Relaxed crystal structures

Au3Zn (Cmce), relaxed in r2SCAN+rVV10:
{"group": "Cmce", "cell": {"a": 16.632, "b": 5.58, "c": 5.634}, "sites": [["Au", "8d", 0.1191, 0, 0], ["Au", "8e", 0.25, 0.2522, 0.25], ["Au", "8f", 0, 0.1797, 0.3182], ["Zn", "8d", 0.3636, 0, 0]]}

CsAu2Zn2 (I4/mmm), relaxed in r2SCAN+rVV10:
{"group": "I4/mmm", "cell": {"a": 4.703, "c": 10.785}, "sites": [["Cs", "2a", 0, 0, 0], ["Zn", "4d", 0, 0.5, 0.25], ["Au", "4e", 0, 0, 0.3616]]}

Au4Zn3Bi2 (I4/mmm), relaxed in r2SCAN+rVV10:
{"group": "I4/mmm", "cell": {"a": 3.292, "c": 31.626}, "sites": [["Zn", "2a", 0, 0, 0], ["Au", "4e", 0, 0, 0.4548], ["Zn", "4e", 0, 0, 0.091], ["Au", "4e", 0, 0, 0.3644], ["Bi", "4e", 0, 0, 0.2016]]}

CsAu2Zn (R-3m), relaxed in r2SCAN+rVV10:
{"group": "R-3m", "cell": {"a": 4.584, "c": 18.937}, "sites": [["Zn", "3a", 0, 0, 0], ["Cs", "3b", 0, 0, 0.5], ["Au", "6c", 0, 0, 0.3142]]}

CsAuZn2 (R3m), relaxed in r2SCAN+rVV10:
{"group": "R3m", "cell": {"a": 4.491, "c": 19.632}, "sites": [["Zn", "3a", 0, 0, 0], ["Cs", "3a", 0, 0, 0.5071], ["Au", "3a", 0, 0, 0.3291], ["Zn", "3a", 0, 0, 0.6812]]}

Cs2Au3Zn3 (P3m1), relaxed in r2SCAN+rVV10:
{"group": "P3m1", "cell": {"a": 4.516, "c": 12.907}, "sites": [["Zn", "1a", 0, 0, 0], ["Au", "1b", "1/3", "2/3", 0.9634], ["Au", "1c", "2/3", "1/3", 0.0368], ["Cs", "1b", "1/3", "2/3", 0.2417], ["Au", "1b", "1/3", "2/3", 0.5118], ["Zn", "1a", 0, 0, 0.5076], ["Zn", "1c", "2/3", "1/3", 0.4905], ["Cs", "1c", "2/3", "1/3", 0.757]]}

Cs2Au3Zn3 (P3m1), relaxed in r2SCAN:
{"group": "P3m1", "cell": {"a": 4.545, "c": 13.123}, "sites": [["Zn", "1a", 0, 0, 0], ["Au", "1b", "1/3", "2/3", 0.9652], ["Au", "1c", "2/3", "1/3", 0.035], ["Cs", "1b", "1/3", "2/3", 0.2406], ["Au", "1b", "1/3", "2/3", 0.5102], ["Zn", "1a", 0, 0, 0.5073], ["Zn", "1c", "2/3", "1/3", 0.4913], ["Cs", "1c", "2/3", "1/3", 0.7577]]}

Rb2Au3Zn3 (P3m1), relaxed in r2SCAN+rVV10:
{"group": "P3m1", "cell": {"a": 4.499, "c": 12.299}, "sites": [["Zn", "1a", 0, 0, 0], ["Au", "1b", "1/3", "2/3", 0.9619], ["Au", "1c", "2/3", "1/3", 0.0383], ["Rb", "1b", "1/3", "2/3", 0.2412], ["Au", "1b", "1/3", "2/3", 0.5139], ["Zn", "1a", 0, 0, 0.5085], ["Zn", "1c", "2/3", "1/3", 0.4881], ["Rb", "1c", "2/3", "1/3", 0.7573]]}

K3Au4Zn5 (P-3m1), relaxed in r2SCAN+rVV10:
{"group": "P-3m1", "cell": {"a": 4.462, "c": 17.523}, "sites": [["Zn", "1a", 0, 0, 0], ["Au", "2d", "1/3", "2/3", 0.9709], ["K", "2d", "1/3", "2/3", 0.1619], ["Zn", "2d", "1/3", "2/3", 0.3477], ["Au", "2d", "2/3", "1/3", 0.3339], ["Zn", "2c", 0, 0, 0.3169], ["K", "1b", 0, 0, 0.5]]}

K3Au4Zn5 (Cm), relaxed in r2SCAN+rVV10:
{"group": "Cm", "cell": {"a": 7.786, "b": 13.472, "c": 6.388, "beta": 114.07}, "sites": [["Au", "2a", 0.005, 0, 0], ["Au", "4b", 0.9806, 0.3246, 0.0062], ["Zn", "2a", 0.3165, 0, 0.9577], ["Zn", "4b", 0.3022, 0.338, 0.9599], ["Au", "2a", 0.6722, 0, 0.0538], ["Zn", "4b", 0.6756, 0.3334, 0.0641], ["K", "2a", 0.501, 0, 0.5046], ["K", "4b", 0.4843, 0.3384, 0.5079]]}

K3Au4Zn5 (R3m), relaxed in r2SCAN+rVV10:
{"group": "R3m", "cell": {"a": 5.742, "c": 26.266}, "sites": [["K", "3a", 0, 0, 0], ["K", "3a", 0, 0, 0.1382], ["K", "3a", 0, 0, 0.8487], ["Au", "3a", 0, 0, 0.5024], ["Zn", "3a", 0, 0, 0.3249], ["Zn", "3a", 0, 0, 0.6644], ["Au", "9b", 0.4973, 0.5027, 0.0734], ["Zn", "9b", 0.5066, 0.4934, 0.9189]]}
